Relaxed structures from a DFT study of a free-standing (011) film of 5 cation layers cut from polar orthorhombic (Pmn21) HfO2; indexed on a 3.4 × 5.1 × 3.8 Å cell, with 2 H2O taken up on each face per 43 Å² cell, faces named by its polarization as cut

They can include metastable forms, forms that only their symmetry keeps from distorting, and reference structures, such as a clean host or a free molecule. Many lattices were held, and may come from another functional. Learned potentials proposed many of the starting structures, and made any amorphous part.

A film (8 H, 20 Hf and 44 O atoms), relaxed in r2SCAN+rVV10:
72
Lattice="6.8114 0 0 3.4057 6.3776 0 0 0 31.3" pbc="T T F"
H 4.635 1.703 6.998
H 7.34 1.903 7.353
O 5.269 2.04 7.638
O 1.461 2.062 7.602
H 8.359 3.057 7.793
H 5.123 3.518 8.037
O 5.107 4.351 8.615
O 8.506 4.302 8.69
O 3.383 0.277 8.93
O 6.846 0.254 8.989
Hf 5.114 1.317 9.569
Hf 1.715 1.296 9.653
Hf 3.359 4.708 9.738
Hf 6.848 4.723 9.748
O 3.426 2.589 9.976
O 6.772 2.598 10.036
O 5.13 5.835 10.693
O 8.498 5.87 10.692
O 1.706 1.76 11.846
O 5.095 1.727 11.91
O 3.386 4.388 11.857
O 6.831 4.396 11.878
Hf 3.403 2.491 12.706
Hf 6.804 2.49 12.67
Hf 5.107 5.578 12.7
Hf 8.51 5.609 12.71
O 3.383 0.249 13.24
O 6.827 0.246 13.227
O 5.099 3.725 13.622
O 8.52 3.729 13.63
O 3.407 2.24 14.795
O 6.806 2.241 14.778
O 8.512 5.887 15.022
O 5.105 5.861 15.05
Hf 3.401 0.366 15.708
Hf 6.809 0.375 15.701
Hf 5.105 3.517 15.67
Hf 8.511 3.506 15.662
O 3.395 4.417 16.281
O 6.816 4.415 16.283
O 1.698 1.64 16.594
O 5.108 1.644 16.596
O 3.403 0.111 17.775
O 6.809 0.113 17.774
O 5.101 3.763 18.091
O 8.516 3.754 18.105
Hf 1.7 1.442 18.637
Hf 5.105 1.437 18.634
Hf 3.402 4.63 18.753
Hf 6.809 4.615 18.762
O 3.405 2.281 19.304
O 6.805 2.297 19.269
O 5.107 5.957 19.607
O 8.51 5.956 19.607
O 3.404 4.396 20.826
O 6.808 4.389 20.831
O 1.689 1.684 21.229
O 5.116 1.681 21.233
Hf 5.104 5.8 21.626
Hf 8.512 5.801 21.626
Hf 3.403 2.54 21.921
Hf 6.808 2.545 21.967
O 3.402 0.162 22.412
O 6.809 0.151 22.431
O 5.111 3.971 22.73
O 8.505 3.972 22.73
H 5.08 3.784 23.68
H 8.537 3.784 23.68
O 3.403 2.405 23.909
O 6.812 2.394 23.948
H 3.395 1.518 24.275
H 6.803 1.502 24.302

A film (8 H, 20 Hf and 44 O atoms), relaxed in r2SCAN+rVV10:
72
Lattice="6.8114 0 0 3.4057 6.3776 0 0 0 32.1" pbc="T T F"
H 2.429 2.636 6.98
H 5.66 1.132 7.253
H 3.531 1.591 7.505
O 2.522 1.831 7.5
O 4.911 1.144 7.851
H 5.683 5.84 7.942
O 5.525 5.056 8.483
O 8.538 4.237 9.005
O 7.237 0.834 9.198
O 3.933 3.124 9.595
Hf 3.648 5.142 9.58
Hf 1.928 2.25 9.681
O 3.302 0.708 9.949
Hf 5.269 1.591 9.851
Hf 6.989 5.097 10.13
O 6.72 2.996 10.448
O 8.902 6.021 10.722
O 4.965 5.189 11.068
O 2.104 2.616 11.685
O 4.977 1.873 12.077
O 7.156 4.92 12.262
Hf 6.953 2.781 12.597
O 7.188 0.779 12.761
Hf 8.653 6.288 12.882
Hf 5.129 5.636 13.045
O 3.19 4.76 13.153
Hf 3.42 2.762 13.261
O 3.224 0.626 13.626
O 5.415 3.669 13.813
O 8.267 2.917 14.17
O 5.409 0.288 14.867
O 4.863 5.899 15.238
O 3.642 2.584 15.409
Hf 3.445 0.449 15.762
O 7.076 4.826 15.918
Hf 5.146 3.932 16.031
Hf 8.43 3.305 16.162
O 6.506 2.42 16.277
Hf 6.724 0.418 16.427
O 3.117 4.659 16.792
O 1.904 1.337 16.953
O 4.765 0.61 17.314
O 5.296 4.269 18.03
O 8.163 3.548 18.387
O 0.127 0.232 18.559
Hf 3.347 4.473 18.94
Hf 1.629 1.584 19.148
O 3.563 2.484 19.144
O 3 0.063 19.346
Hf 4.92 0.94 19.31
Hf 6.615 4.449 19.597
O 6.41 2.304 19.949
O 8.596 5.354 20.113
O 4.679 4.732 20.502
O 1.752 1.844 21.153
O 4.679 1.148 21.483
O 6.841 4.205 21.73
Hf 6.591 2.09 22.087
Hf 8.302 5.571 22.345
O 2.888 4.05 22.38
O 6.812 0.129 22.502
Hf 4.833 4.961 22.531
Hf 3.107 2.044 22.603
O 6.361 6.374 23.049
O 5.039 2.953 23.197
O 1.255 2.323 23.692
H 8.054 3.206 24.109
O 8.403 5.124 24.384
O 4.19 5.08 24.731
H 3.184 5.162 24.742
H 7.734 5.566 24.915
H 4.389 4.222 25.12

A film (8 H, 20 Hf and 44 O atoms), relaxed in r2SCAN+rVV10:
72
Lattice="6.8114 0 0 3.4057 6.3776 0 0 0 31.9" pbc="T T F"
H 2.204 1.672 7.015
H 5.994 2.021 7.454
O 1.631 1.98 7.721
O 5.408 1.375 7.862
H 6.532 0.095 8.04
H 8.495 3.395 8.21
O 3.796 6.069 8.645
O 8.463 4.195 8.844
O 3.429 0.121 9.159
O 5.141 3.676 9.313
Hf 1.665 1.133 9.581
Hf 4.95 1.516 9.815
Hf 6.77 4.643 9.941
Hf 3.402 4.529 10
O 3.144 2.439 10.262
O 6.928 2.182 10.357
O 5.013 5.806 10.832
O 8.697 5.898 10.783
O 6.844 4.348 11.958
O 5.04 1.798 12.063
O 3.42 4.31 12.076
O 1.708 1.521 12.409
Hf 8.527 5.535 12.805
Hf 6.789 2.446 12.869
Hf 5.097 5.682 12.917
Hf 3.376 2.447 12.996
O 3.499 0.158 13.444
O 6.711 0.189 13.476
O 8.489 3.727 13.816
O 5.154 3.757 13.838
O 3.405 2.223 15.032
O 6.814 2.224 14.981
O 5.117 5.96 15.167
O 8.5 5.784 15.347
Hf 6.796 0.358 15.883
Hf 5.115 3.43 15.873
Hf 8.506 3.543 15.891
Hf 3.414 0.333 15.955
O 3.461 4.436 16.45
O 6.754 4.391 16.532
O 1.697 1.618 16.8
O 5.117 1.597 16.815
O 3.446 0.09 18
O 6.776 0.11 18.006
O 8.556 3.79 18.198
O 5.037 3.666 18.329
Hf 1.678 1.33 18.812
Hf 5.119 1.366 18.935
Hf 3.395 4.649 18.873
Hf 6.801 4.516 18.961
O 6.851 2.354 19.245
O 3.339 2.2 19.581
O 5.159 5.835 19.72
O 8.465 5.861 19.915
O 3.462 4.361 20.935
O 6.738 4.276 21.106
O 1.561 1.502 21.198
O 5.214 1.825 21.191
Hf 3.334 2.426 21.668
Hf 5.107 5.698 21.728
Hf 8.52 5.447 21.988
Hf 6.84 2.397 22.253
O 3.403 0.249 22.432
O 6.8 0.084 22.474
O 8.633 3.542 22.753
O 4.971 3.812 22.966
H 4.838 3.822 23.919
O 6.639 1.988 24.231
O 8.49 5.994 24.349
H 4.222 0.045 24.417
H 5.733 0.355 24.424
H 6.943 2.621 24.885
